Relaxed crystal structures

La4SI5 (C2/m), relaxed in r2SCAN+rVV10:
{"group": "C2/m", "cell": {"a": 19.405, "b": 4.234, "c": 9.042, "beta": 104.09}, "sites": [["La", "4i", 0.1478, 0, 0.0721], ["La", "4i", 0.4992, 0, 0.2115], ["S", "2a", 0, 0, 0], ["I", "2c", 0, 0, 0.5], ["I", "4i", 0.3276, 0, 0.1896], ["I", "4i", 0.3314, 0, 0.6493]]}

La3NI3 (P21/m), relaxed in r2SCAN+rVV10:
{"group": "P2_1/m", "cell": {"a": 8.954, "b": 4.023, "c": 12.058, "beta": 92.4}, "sites": [["La", "2e", 0.0829, 0.25, 0.3993], ["La", "2e", 0.1162, 0.25, 0.823], ["La", "2e", 0.7007, 0.25, 0.3806], ["N", "2e", 0.1169, 0.25, 0.6135], ["I", "2e", 0.1534, 0.25, 0.1198], ["I", "2e", 0.6146, 0.25, 0.6397], ["I", "2e", 0.6115, 0.25, 0.1198]]}

La4As2I3 (P-3m1), relaxed in r2SCAN+rVV10:
{"group": "P-3m1", "cell": {"a": 4.382, "c": 18.601}, "sites": [["La", "2c", 0, 0, 0.2964], ["La", "2d", "1/3", "2/3", 0.1237], ["As", "2d", "1/3", "2/3", 0.7919], ["I", "1a", 0, 0, 0], ["I", "2d", "1/3", "2/3", 0.4096]]}

La2SI2 (R-3m), relaxed in r2SCAN+rVV10:
{"group": "R-3m", "cell": {"a": 4.282, "c": 32.167}, "sites": [["La", "6c", 0, 0, 0.3807], ["S", "3a", 0, 0, 0], ["I", "6c", 0, 0, 0.2194]]}

La4SnI5 (C2/m), relaxed in r2SCAN+rVV10:
{"group": "C2/m", "cell": {"a": 19.707, "b": 4.491, "c": 9.214, "beta": 102.84}, "sites": [["La", "4i", 0.1604, 0, 0.073], ["La", "4i", 0.4963, 0, 0.7656], ["Sn", "2a", 0, 0, 0], ["I", "2c", 0, 0, 0.5], ["I", "4i", 0.3264, 0, 0.6626], ["I", "4i", 0.3327, 0, 0.1884]]}

TlLa2I2 (R-3m), relaxed in r2SCAN+rVV10:
{"group": "R-3m", "cell": {"a": 4.426, "c": 34.359}, "sites": [["Tl", "3a", 0, 0, 0], ["La", "6c", 0, 0, 0.3917], ["I", "6c", 0, 0, 0.2155]]}

La3NI3 (I4132), relaxed in r2SCAN+rVV10:
{"group": "I4_132", "cell": {"a": 11.911}, "sites": [["N", "8a", 0.125, 0.125, 0.125], ["La", "24g", 0.125, 0.0973, 0.3473], ["I", "24h", 0.125, 0.6103, 0.6397]]}
